Relaxed structures: In0.25Ga0.75As0.75Sb0.25/Al0.75Ga0.25As0.3125Sb0.6875 on InP(001)

Each layer is strained to the substrate's lattice, and an alloy is one quasirandom cell.

A superlattice of the two layers (Al18As26Ga26In4Sb22), relaxed in r2SCAN:
96
Lattice="8.3226 0 0 0 8.3226 0 0 0 35.8976" pbc="T T T"
Ga 4.293 8.3 0.629
Ga 4.147 4.199 0.684
Ga 8.32 4.263 0.663
Ga 8.2 8.222 0.679
As 6.227 4.206 2.046
As 2.083 4.211 2.091
Sb 2.128 8.282 2.09
As 6.2 8.283 2.148
Ga 6.172 2.128 3.429
Ga 2.162 2.178 3.51
Ga 6.153 6.194 3.535
Ga 2.177 6.15 3.628
As 4.192 2.206 4.919
Sb 8.299 2.059 4.953
As 4.194 6.104 5.05
Sb 8.294 6.284 5.067
In 4.238 0.038 6.434
Ga 4.191 4.1 6.544
Ga 8.212 0.059 6.609
In 0.007 4.12 6.759
Sb 2.018 0.085 8.101
As 6.28 0.106 8.107
As 2.236 4.058 8.123
As 6.111 4.061 8.111
Ga 6.226 2.104 9.591
In 6.23 6.231 9.584
Ga 2.111 2.158 9.682
In 2.102 6.151 9.694
As 4.197 2.095 11.043
As 8.3 2.138 11.04
As 4.202 6.225 11.217
As 8.291 6.198 11.218
Ga 4.234 0.041 12.434
Ga 8.245 0.047 12.457
Ga 4.195 4.12 12.523
Ga 8.298 4.122 12.588
Sb 2.107 0.031 13.941
As 6.21 0.033 13.879
As 2.128 4.128 13.933
As 6.206 4.13 13.963
Ga 6.148 2.053 15.339
Ga 6.16 6.27 15.267
Ga 2.187 6.142 15.374
Ga 2.194 2.18 15.45
As 4.211 6.248 16.802
Sb 8.297 6.242 16.8
As 4.209 2.079 16.891
Sb 8.295 2.077 16.862
Al 4.287 4.2 18.213
Al 4.172 8.285 18.277
Al 8.179 4.182 18.395
Al 0.003 8.298 18.436
Sb 2.114 4.189 19.743
As 2.116 8.276 19.744
As 6.214 8.289 19.747
As 6.187 4.197 19.805
Al 6.212 2.065 21.098
Al 2.105 1.966 21.167
Ga 6.265 6.262 21.24
Ga 2.036 6.321 21.288
Sb 8.301 2.069 22.698
As 8.304 6.261 22.695
Sb 4.177 2.06 22.764
Sb 4.162 6.27 22.841
Al 8.314 4.271 24.191
Al 8.308 8.219 24.204
Ga 4.176 0.039 24.404
Al 4.157 4.128 24.38
Sb 2.026 0.015 25.891
Sb 6.298 0.013 25.901
Sb 2.016 4.144 25.901
Sb 6.294 4.153 25.912
Al 2.078 6.244 27.472
Ga 6.242 6.262 27.457
Al 1.946 2.075 27.563
Al 6.364 2.065 27.554
Sb 8.305 6.261 29.046
As 8.306 2.048 29.076
Sb 4.165 2.061 29.059
Sb 4.177 6.264 29.053
Al 8.236 4.065 30.499
Al 8.309 0.082 30.603
Al 4.267 4.176 30.633
Al 4.163 8.312 30.717
As 6.302 4.161 32.018
As 2.032 8.317 32.047
As 6.279 0.005 32.051
Sb 2.038 4.164 32.065
Al 6.263 2.101 33.4
Al 2.062 1.962 33.522
Ga 6.358 6.23 33.461
Ga 1.939 6.34 33.565
Sb 4.2 2.091 35.025
Sb 4.181 6.246 34.95
As 8.276 6.261 35.05
Sb 8.283 2.067 35.086
